Relaxed structures from a DFT study of Ge on Al's site next to O on N's site in AlN (P63mc)

They can include metastable forms, forms that only their symmetry keeps from distorting, and reference structures, such as a clean host or a free molecule. Many lattices were held, and may come from another functional. Learned potentials proposed many of the starting structures, and made any amorphous part.

A supercell with the defect (35 Al, 1 Ge, 35 N and 1 O atoms, charge -2), relaxed in HSE06:
72
Lattice="-7.7678 -2.6908 -4.9789 7.7678 2.6908 -4.9789 4.6607 -8.0725 4.9789" pbc="T T T"
N 1.503 -0.869 -8.087
N -1.58 -0.899 -8.046
Al -0.006 -1.792 -7.446
Al -3.13 -1.75 -7.335
N 2.901 -1.934 -5.796
N 4.684 0.999 -5.702
N 1.58 -4.53 -5.564
N 4.684 -4.463 -5.57
N -0.004 -1.776 -5.554
N -1.415 -4.558 -5.464
N -3.11 -1.66 -5.435
Al -3.082 -3.587 -5.217
Al 1.54 -6.309 -4.967
Al 4.662 -6.26 -4.972
Al 0.063 -3.57 -4.973
Al 3.115 -3.575 -5.012
Al 6.186 1.771 -4.98
Al -1.526 -0.863 -4.949
Al 1.645 -0.874 -4.933
Ge 4.304 -0.816 -4.745
N -3.088 -3.609 -3.161
N -1.56 -6.319 -3.088
N 1.546 -6.267 -3.062
N 4.643 -6.251 -3.08
N 7.725 -6.284 -3.066
N 0.045 -3.556 -3.094
N 6.237 -3.569 -3.075
N 3.116 -3.539 -3.094
N -1.54 -0.876 -3.075
N 7.776 -0.909 -3.088
N 1.498 -0.892 -3.008
Al -4.673 -4.5 -2.627
Al -1.521 -4.495 -2.636
Al -3.109 -1.815 -2.571
Al -3.106 -7.18 -2.49
Al 3.101 -7.168 -2.486
Al 6.189 -7.175 -2.475
Al 1.57 -4.465 -2.482
Al 7.77 -4.512 -2.455
Al 4.665 -4.447 -2.502
Al -0.027 -1.792 -2.472
Al 9.335 -1.806 -2.479
Al -0.01 -7.157 -2.444
Al 6.235 -1.794 -2.414
Al 3.087 -1.739 -2.419
N 4.692 -0.872 -2.226
O -1.084 -4.715 -0.894
N -1.57 -9.859 -0.58
N 6.174 -7.163 -0.593
N 3.114 -7.15 -0.59
N 7.781 -4.551 -0.563
N 1.598 -4.503 -0.587
N 4.68 -4.474 -0.608
N 10.89 -4.48 -0.567
N -0.042 -1.825 -0.577
N -0.013 -7.174 -0.55
N 3.005 -1.842 -0.491
Al -0.03 -8.944 0.041
Al 7.79 -6.402 0.047
Al 1.549 -6.289 0.011
Al 4.66 -6.263 0
Al -1.559 -6.21 0
Al 0.026 -3.606 -0.015
Al 3.119 -3.611 0.002
Al 6.256 -3.636 0.013
Al 1.502 -0.898 0.003
N 1.552 -6.297 1.916
N 4.656 -6.278 1.906
N 3.117 -3.647 1.867
N 7.764 -6.247 1.962
Al 3.109 -7.182 2.513
Al 6.214 -7.171 2.504

A supercell with the defect (35 Al, 1 Ge, 35 N and 1 O atoms, charge -2), relaxed in PBEsol:
72
Lattice="-7.7678 -2.6908 -4.9789 7.7678 2.6908 -4.9789 4.6607 -8.0725 4.9789" pbc="T T T"
N 1.505 -0.868 -8.086
N -1.578 -0.898 -8.046
Al -0.004 -1.791 -7.446
Al -3.13 -1.745 -7.339
N 2.906 -1.937 -5.797
N 4.692 0.99 -5.701
N 1.581 -4.532 -5.562
N 4.684 -4.466 -5.568
N 0 -1.773 -5.554
N -1.416 -4.557 -5.465
N -3.11 -1.66 -5.436
Al -3.083 -3.586 -5.211
Al 1.539 -6.311 -4.965
Al 4.663 -6.26 -4.972
Al 0.066 -3.567 -4.977
Al 3.117 -3.578 -5.009
Al 6.19 1.772 -4.978
Al -1.524 -0.86 -4.95
Al 1.645 -0.877 -4.934
Ge 4.319 -0.827 -4.721
N -3.09 -3.607 -3.173
N -1.563 -6.32 -3.091
N 1.545 -6.267 -3.06
N 4.643 -6.253 -3.079
N 7.726 -6.286 -3.064
N 0.046 -3.552 -3.097
N 6.238 -3.573 -3.07
N 3.115 -3.541 -3.092
N -1.54 -0.876 -3.075
N 7.778 -0.908 -3.086
N 1.499 -0.891 -3.01
Al -1.523 -4.494 -2.652
Al -4.672 -4.5 -2.632
Al -3.109 -1.817 -2.574
Al -3.106 -7.181 -2.488
Al 3.101 -7.168 -2.486
Al 6.189 -7.175 -2.473
Al 1.566 -4.465 -2.481
Al 7.771 -4.514 -2.454
Al 4.665 -4.45 -2.502
Al -0.028 -1.791 -2.472
Al 9.336 -1.805 -2.477
Al -0.013 -7.154 -2.441
Al 6.237 -1.796 -2.42
Al 3.083 -1.743 -2.421
N 4.691 -0.872 -2.232
O -1.096 -4.704 -0.906
N -1.569 -9.859 -0.582
N 6.176 -7.166 -0.59
N 3.112 -7.148 -0.589
N 7.783 -4.558 -0.562
N 1.592 -4.502 -0.586
N 4.68 -4.476 -0.609
N 10.89 -4.481 -0.564
N -0.04 -1.822 -0.577
N -0.02 -7.168 -0.546
N 3.008 -1.841 -0.492
Al -0.033 -8.941 0.041
Al 7.794 -6.406 0.048
Al 1.546 -6.288 0.012
Al 4.66 -6.263 0.001
Al -1.569 -6.198 0.004
Al 0.02 -3.603 -0.013
Al 3.118 -3.614 0
Al 6.256 -3.64 0.009
Al 1.503 -0.896 0.001
N 1.551 -6.296 1.918
N 4.655 -6.279 1.907
N 3.118 -3.647 1.867
N 7.764 -6.245 1.961
Al 3.108 -7.181 2.515
Al 6.214 -7.17 2.503

A supercell with the defect (35 Al, 1 Ge, 35 N and 1 O atoms, charge -2), relaxed in RPBE:
72
Lattice="-7.7678 -2.6908 -4.9789 7.7678 2.6908 -4.9789 4.6607 -8.0725 4.9789" pbc="T T T"
N 1.503 -0.866 -8.093
N -1.575 -0.895 -8.043
Al -0.001 -1.789 -7.444
Al -3.125 -1.736 -7.333
N 2.885 -1.951 -5.814
N 4.696 0.967 -5.686
N 1.579 -4.537 -5.563
N 4.682 -4.467 -5.57
N -0.003 -1.771 -5.551
N -1.416 -4.558 -5.464
N -3.113 -1.655 -5.431
Al -3.081 -3.583 -5.212
Al 1.539 -6.314 -4.964
Al 4.662 -6.26 -4.972
Al 0.067 -3.567 -4.979
Al 3.116 -3.579 -5.012
Al 6.191 1.769 -4.973
Al -1.525 -0.859 -4.945
Al 1.651 -0.879 -4.929
Ge 4.314 -0.865 -4.712
N -3.091 -3.609 -3.173
N -1.562 -6.321 -3.091
N 1.545 -6.267 -3.059
N 4.644 -6.251 -3.078
N 7.727 -6.287 -3.058
N 0.047 -3.551 -3.1
N 6.24 -3.572 -3.068
N 3.116 -3.537 -3.094
N -1.546 -0.877 -3.069
N 7.779 -0.906 -3.087
N 1.49 -0.888 -3.004
Al -1.523 -4.492 -2.658
Al -4.675 -4.503 -2.642
Al -3.111 -1.823 -2.566
Al -3.107 -7.18 -2.49
Al 3.102 -7.165 -2.484
Al 6.188 -7.176 -2.472
Al 1.568 -4.463 -2.485
Al 7.772 -4.514 -2.454
Al 4.665 -4.448 -2.504
Al -0.032 -1.791 -2.469
Al 9.338 -1.804 -2.478
Al -0.013 -7.154 -2.439
Al 6.241 -1.795 -2.42
Al 3.087 -1.732 -2.434
N 4.701 -0.861 -2.24
O -1.104 -4.687 -0.904
N -1.568 -9.855 -0.581
N 6.176 -7.168 -0.589
N 3.112 -7.147 -0.587
N 7.786 -4.565 -0.561
N 1.595 -4.501 -0.589
N 4.683 -4.477 -0.612
N 10.89 -4.485 -0.563
N -0.039 -1.822 -0.575
N -0.026 -7.162 -0.544
N 3.012 -1.837 -0.498
Al -0.035 -8.936 0.045
Al 7.796 -6.413 0.048
Al 1.545 -6.286 0.012
Al 4.661 -6.264 0.002
Al -1.58 -6.185 0.007
Al 0.029 -3.6 -0.013
Al 3.122 -3.612 -0.007
Al 6.259 -3.643 0.008
Al 1.505 -0.893 -0.005
N 1.551 -6.296 1.918
N 4.655 -6.278 1.907
N 3.118 -3.65 1.858
N 7.766 -6.247 1.96
Al 3.108 -7.181 2.516
Al 6.213 -7.168 2.503

A supercell with the defect (35 Al, 1 Ge, 35 N and 1 O atoms, charge -2), relaxed in r2SCAN:
72
Lattice="-7.7678 -2.6908 -4.9789 7.7678 2.6908 -4.9789 4.6607 -8.0725 4.9789" pbc="T T T"
N 1.504 -0.87 -8.087
N -1.578 -0.898 -8.046
Al -0.004 -1.792 -7.444
Al -3.128 -1.748 -7.335
N 2.893 -1.945 -5.797
N 4.688 1.015 -5.706
N 1.577 -4.532 -5.563
N 4.685 -4.464 -5.571
N -0.003 -1.776 -5.553
N -1.418 -4.556 -5.468
N -3.109 -1.661 -5.437
Al -3.083 -3.587 -5.217
Al 1.54 -6.312 -4.967
Al 4.663 -6.259 -4.972
Al 0.061 -3.57 -4.972
Al 3.114 -3.579 -5.011
Al 6.19 1.773 -4.979
Al -1.524 -0.863 -4.949
Al 1.652 -0.871 -4.932
Ge 4.298 -0.811 -4.741
N -3.088 -3.608 -3.16
N -1.56 -6.317 -3.087
N 1.547 -6.269 -3.063
N 4.643 -6.251 -3.08
N 7.725 -6.283 -3.067
N 0.044 -3.557 -3.093
N 6.236 -3.569 -3.076
N 3.116 -3.542 -3.093
N -1.538 -0.876 -3.076
N 7.775 -0.909 -3.089
N 1.499 -0.891 -3.006
Al -4.673 -4.501 -2.625
Al -1.522 -4.495 -2.631
Al -3.108 -1.813 -2.571
Al -3.106 -7.179 -2.49
Al 3.102 -7.168 -2.485
Al 6.189 -7.175 -2.476
Al 1.569 -4.467 -2.483
Al 7.769 -4.512 -2.454
Al 4.665 -4.449 -2.501
Al -0.026 -1.792 -2.473
Al 9.334 -1.806 -2.478
Al -0.01 -7.159 -2.446
Al 6.235 -1.793 -2.415
Al 3.085 -1.742 -2.418
N 4.69 -0.872 -2.235
O -1.09 -4.712 -0.889
N -1.569 -9.859 -0.579
N -0.012 -7.174 -0.552
N 6.171 -7.162 -0.596
N 3.114 -7.15 -0.59
N 7.778 -4.551 -0.562
N 1.597 -4.503 -0.588
N 4.68 -4.474 -0.608
N 10.892 -4.479 -0.567
N -0.04 -1.824 -0.578
N 3.007 -1.842 -0.493
Al -0.028 -8.944 0.041
Al 7.79 -6.408 0.048
Al 1.549 -6.289 0.011
Al 4.66 -6.263 0
Al -1.558 -6.212 0
Al 0.028 -3.605 -0.015
Al 3.118 -3.612 0.002
Al 6.255 -3.635 0.014
Al 1.504 -0.898 0.003
N 1.551 -6.297 1.916
N 4.656 -6.278 1.906
N 3.116 -3.647 1.866
N 7.764 -6.249 1.963
Al 3.109 -7.182 2.513
Al 6.213 -7.171 2.507
